Relaxed surfaces of RbLiO (I41/acd)

Miller indices refer to the conventional cell with roughly a = 6.5 Å, c = 19.1 Å. A slab's termination, or an adsorbate's site, needn't be the most stable one. Unless it was free, the lattice is the bulk crystal's, which may come from another functional.

A (001) slab (16 Li, 16 O and 16 Rb atoms), relaxed in r2SCAN:
48
Lattice="6.4638 0 0 0 6.4638 0 0 0 33.4834" pbc="T T F"
Rb 3.232 1.616 8.165
Rb 0 4.848 8.165
Li 5.676 0.83 9.703
Li 0.788 2.402 9.703
Li 4.02 4.062 9.703
Li 2.444 5.634 9.703
O 1.101 0.51 9.759
O 5.363 2.722 9.759
O 2.131 3.742 9.759
O 4.333 5.954 9.759
Rb 3.232 1.616 11.412
Rb 0 4.848 11.412
Rb 0 1.616 12.754
Rb 3.232 4.848 12.754
O 2.142 0.527 14.403
Li 4.034 0.813 14.407
Li 2.429 2.418 14.407
O 4.321 2.705 14.403
O 1.089 3.759 14.403
Li 5.661 4.045 14.407
Li 0.802 5.65 14.407
O 5.374 5.937 14.403
Rb 0 1.616 16.038
Rb 3.232 4.848 16.038
Rb 3.232 1.616 17.446
Rb 0 4.848 17.446
O 5.374 0.527 19.08
Li 0.802 0.813 19.076
Li 5.661 2.418 19.076
O 1.089 2.705 19.08
O 4.321 3.759 19.08
Li 2.429 4.045 19.076
Li 4.034 5.65 19.076
O 2.142 5.937 19.08
Rb 3.232 1.616 20.73
Rb 0 4.848 20.73
Rb 0 1.616 22.071
Rb 3.232 4.848 22.071
O 4.333 0.51 23.725
O 2.131 2.722 23.725
O 5.363 3.742 23.725
O 1.101 5.954 23.725
Li 2.444 0.83 23.78
Li 4.02 2.402 23.78
Li 0.788 4.062 23.78
Li 5.676 5.634 23.78
Rb 0 1.616 25.319
Rb 3.232 4.848 25.319

A (001) slab (24 Li, 24 O and 24 Rb atoms), relaxed in r2SCAN with the first 28 atoms held:
72
Lattice="6.4638 0 0 0 6.4638 0 0 0 43.0306" pbc="T T F"
Rb 0 1.616 15.986
Rb 3.232 4.848 15.986
Rb 3.232 1.616 17.497
Rb 0 4.848 17.497
O 5.371 0.523 19.129
Li 0.796 0.819 19.129
Li 5.667 2.412 19.129
O 1.093 2.709 19.129
O 4.325 3.755 19.129
Li 2.435 4.051 19.129
Li 4.028 5.644 19.129
O 2.139 5.941 19.129
Rb 3.232 1.616 20.76
Rb 0 4.848 20.76
Rb 0 1.616 22.271
Rb 3.232 4.848 22.271
O 4.325 0.523 23.902
Li 2.435 0.819 23.902
Li 4.028 2.412 23.902
O 2.139 2.709 23.902
O 5.371 3.755 23.902
Li 0.796 4.051 23.902
Li 5.667 5.644 23.902
O 1.093 5.941 23.902
Rb 0 1.616 25.533
Rb 3.232 4.848 25.533
Rb 3.232 1.616 27.044
Rb 0 4.848 27.044
Rb 3.232 1.616 8.127
Rb 0 4.848 8.127
O 1.101 0.51 9.721
Li 5.676 0.829 9.666
Li 0.788 2.402 9.666
O 5.363 2.722 9.721
O 2.131 3.742 9.721
Li 4.02 4.061 9.666
Li 2.444 5.634 9.666
O 4.333 5.954 9.721
Rb 3.232 1.616 11.373
Rb 0 4.848 11.373
Rb 0 1.616 12.71
Rb 3.232 4.848 12.71
O 2.141 0.524 14.365
Li 4.031 0.817 14.378
Li 2.433 2.415 14.378
O 4.323 2.708 14.365
O 1.091 3.756 14.365
Li 5.665 4.049 14.378
Li 0.799 5.646 14.378
O 5.373 5.94 14.365
O 1.091 0.524 28.666
Li 5.665 0.817 28.653
Li 0.799 2.415 28.653
O 5.373 2.708 28.666
O 2.141 3.756 28.666
Li 4.031 4.049 28.653
Li 2.433 5.646 28.653
O 4.323 5.94 28.666
Rb 3.232 1.616 30.321
Rb 0 4.848 30.321
Rb 0 1.616 31.658
Rb 3.232 4.848 31.658
O 2.131 0.51 33.31
O 4.333 2.722 33.31
O 1.101 3.742 33.31
O 5.363 5.954 33.31
Li 4.02 0.829 33.364
Li 2.444 2.402 33.364
Li 5.676 4.061 33.364
Li 0.788 5.634 33.364
Rb 0 1.616 34.904
Rb 3.232 4.848 34.904
